Relaxed crystal structures

SrBi2S4 (R-3m), relaxed in r2SCAN+rVV10:
{"group": "R-3m", "cell": {"a": 4.091, "c": 38.424}, "sites": [["Sr", "3a", 0, 0, 0], ["Bi", "6c", 0, 0, 0.4281], ["S", "6c", 0, 0, 0.1307], ["S", "6c", 0, 0, 0.2873]]}

SrBi2O4 (R-3m), relaxed in r2SCAN+rVV10:
{"group": "R-3m", "cell": {"a": 3.966, "c": 29.432}, "sites": [["Sr", "3a", 0, 0, 0], ["Bi", "6c", 0, 0, 0.2275], ["O", "6c", 0, 0, 0.2957], ["O", "6c", 0, 0, 0.1041]]}

SrSb2S4 (R-3m), relaxed in r2SCAN+rVV10:
{"group": "R-3m", "cell": {"a": 4.001, "c": 38.325}, "sites": [["Sr", "3a", 0, 0, 0], ["Sb", "6c", 0, 0, 0.4281], ["S", "6c", 0, 0, 0.1301], ["S", "6c", 0, 0, 0.2861]]}

Pb3S2I2 (R-3m), relaxed in r2SCAN+rVV10:
{"group": "R-3m", "cell": {"a": 4.316, "c": 42.082}, "sites": [["Pb", "3a", 0, 0, 0], ["Pb", "6c", 0, 0, 0.4121], ["I", "6c", 0, 0, 0.1268], ["S", "6c", 0, 0, 0.2938]]}

Zr3N4 (R-3m), relaxed in r2SCAN+rVV10:
{"group": "R-3m", "cell": {"a": 3.427, "c": 25.263}, "sites": [["Zr", "3a", 0, 0, 0], ["Zr", "6c", 0, 0, 0.2221], ["N", "6c", 0, 0, 0.1321], ["N", "6c", 0, 0, 0.3783]]}

Zr2TiN4 (R-3m), relaxed in r2SCAN+rVV10:
{"group": "R-3m", "cell": {"a": 3.345, "c": 25.02}, "sites": [["Ti", "3a", 0, 0, 0], ["Zr", "6c", 0, 0, 0.2251], ["N", "6c", 0, 0, 0.1317], ["N", "6c", 0, 0, 0.3751]]}

Th2GeN2Se2 (R-3m), relaxed in r2SCAN+rVV10:
{"group": "R-3m", "cell": {"a": 4.018, "c": 31.337}, "sites": [["Ge", "3a", 0, 0, 0], ["Th", "6c", 0, 0, 0.2134], ["N", "6c", 0, 0, 0.1377], ["Se", "6c", 0, 0, 0.3848]]}

Th2GeN2Te2 (R-3m), relaxed in r2SCAN+rVV10:
{"group": "R-3m", "cell": {"a": 4.089, "c": 33.472}, "sites": [["Ge", "3a", 0, 0, 0], ["Th", "6c", 0, 0, 0.2098], ["N", "6c", 0, 0, 0.1397], ["Te", "6c", 0, 0, 0.3858]]}

Th2GeN2Se2 (R-3m), relaxed in r2SCAN:
{"group": "R-3m", "cell": {"a": 4.031, "c": 31.477}, "sites": [["Ge", "3a", 0, 0, 0], ["Th", "6c", 0, 0, 0.2132], ["N", "6c", 0, 0, 0.1379], ["Se", "6c", 0, 0, 0.3849]]}

HfZr2N4 (R-3m), relaxed in r2SCAN+rVV10:
{"group": "R-3m", "cell": {"a": 3.409, "c": 25.318}, "sites": [["Hf", "3a", 0, 0, 0], ["Zr", "6c", 0, 0, 0.2224], ["N", "6c", 0, 0, 0.1321], ["N", "6c", 0, 0, 0.3777]]}
